Relaxed crystal structures

Na3Cr3Ti2O10 (Cm), relaxed in r2SCAN:
{"group": "Cm", "cell": {"a": 5.068, "b": 14.601, "c": 5.818, "beta": 105.32}, "sites": [["Na", "2a", 0.833, 0, 0.5], ["Na", "4b", 0.212, 0.1856, 0.5007], ["Cr", "2a", 0.0313, 0, 0.0111], ["Cr", "4b", 0.0182, 0.1995, -0.0102], ["Ti", "4b", 0.5258, 0.1019, 0.0012], ["O", "2a", 0.4254, 0, 0.1853], ["O", "4b", 0.9105, 0.1014, 0.1879], ["O", "4b", 0.41, 0.2006, 0.1793], ["O", "2a", 0.6418, 0, 0.8253], ["O", "4b", 0.1396, 0.0982, 0.8151], ["O", "4b", 0.6256, 0.1995, 0.8046]]}

NaCoTiO4 (P21/m), relaxed in r2SCAN:
{"group": "P2_1/m", "cell": {"a": 4.88, "b": 5.804, "c": 5.779, "beta": 103.81}, "sites": [["Na", "2e", 0.1721, 0.25, 0.4991], ["Co", "2e", 0.9953, 0.25, 0.9943], ["Ti", "2b", 0.5, 0, 0], ["O", "2e", 0.3788, 0.25, 0.1793], ["O", "2e", 0.608, 0.25, 0.8133], ["O", "4f", 0.8943, 0.0017, 0.1823]]}

NaCrTiO4 (P2/c), relaxed in r2SCAN:
{"group": "P2/c", "cell": {"a": 5.833, "b": 5.858, "c": 5.085, "beta": 107.12}, "sites": [["Na", "2f", 0.5, 0.839, 0.25], ["Cr", "2e", 0, 0.1244, 0.25], ["Ti", "2e", 0, 0.6284, 0.25], ["O", "4g", 0.1882, 0.1252, 0.9753], ["O", "4g", 0.1802, 0.6235, 0.9816]]}

NaCrTiO4 (P2/m), relaxed in r2SCAN:
{"group": "P2/m", "cell": {"a": 5.047, "b": 2.963, "c": 5.868, "beta": 108.98}, "sites": [["Na", "1g", 0.5, 0, 0.5], ["Cr", "1a", 0, 0, 0], ["Ti", "1e", 0.5, 0.5, 0], ["O", "2m", 0.7283, 0, 0.1832], ["O", "2n", 0.2425, 0.5, 0.1864]]}

NaCrTi2O6 (C2/m), relaxed in r2SCAN:
{"group": "C2/m", "cell": {"a": 5.1, "b": 8.819, "c": 5.934, "beta": 108.07}, "sites": [["Na", "2c", 0, 0, 0.5], ["Cr", "2b", 0, 0.5, 0], ["Ti", "4g", 0, 0.1676, 0], ["O", "4i", 0.2223, 0, 0.1789], ["O", "8j", 0.2352, 0.3334, 0.1777]]}

NaCrTiO4 (Pmma), relaxed in r2SCAN:
{"group": "Pmma", "cell": {"a": 11.172, "b": 2.961, "c": 5.043}, "sites": [["Na", "2e", 0.25, 0, 0.694], ["Cr", "2a", 0, 0, 0], ["Ti", "2d", 0, 0.5, 0.5], ["O", "4i", 0.0911, 0, 0.341], ["O", "4j", 0.0926, 0.5, 0.8279]]}

NaAlTiO4 (P21/m), no spin, relaxed in r2SCAN:
{"group": "P2_1/m", "cell": {"a": 4.987, "b": 5.782, "c": 5.822, "beta": 105.59}, "sites": [["Na", "2e", 0.179, 0.25, 0.5005], ["Al", "2e", 0.9939, 0.25, 0.9875], ["Ti", "2b", 0.5, 0, 0], ["O", "2e", 0.3786, 0.25, 0.174], ["O", "2e", 0.6097, 0.25, 0.8184], ["O", "4f", 0.8953, 0.002, 0.1774]]}

NaNiTiO4 (P21/m), relaxed in r2SCAN:
{"group": "P2_1/m", "cell": {"a": 5.1, "b": 5.726, "c": 5.779, "beta": 103.39}, "sites": [["Na", "2e", 0.187, 0.25, 0.4965], ["Ni", "2e", 0.9945, 0.25, 0.993], ["Ti", "2b", 0.5, 0, 0], ["O", "2e", 0.402, 0.25, 0.1876], ["O", "2e", 0.5861, 0.25, 0.8064], ["O", "4f", 0.8923, 0.0019, 0.176]]}

NaTiVO4 (P21/m), relaxed in r2SCAN:
{"group": "P2_1/m", "cell": {"a": 5.103, "b": 5.853, "c": 5.884, "beta": 105.42}, "sites": [["Na", "2e", 0.1922, 0.25, 0.5004], ["V", "2e", 0.9925, 0.25, 0.9846], ["Ti", "2b", 0.5, 0, 0], ["O", "2e", 0.3907, 0.25, 0.1769], ["O", "2e", 0.5914, 0.25, 0.8126], ["O", "4f", 0.8885, 0.0043, 0.1854]]}
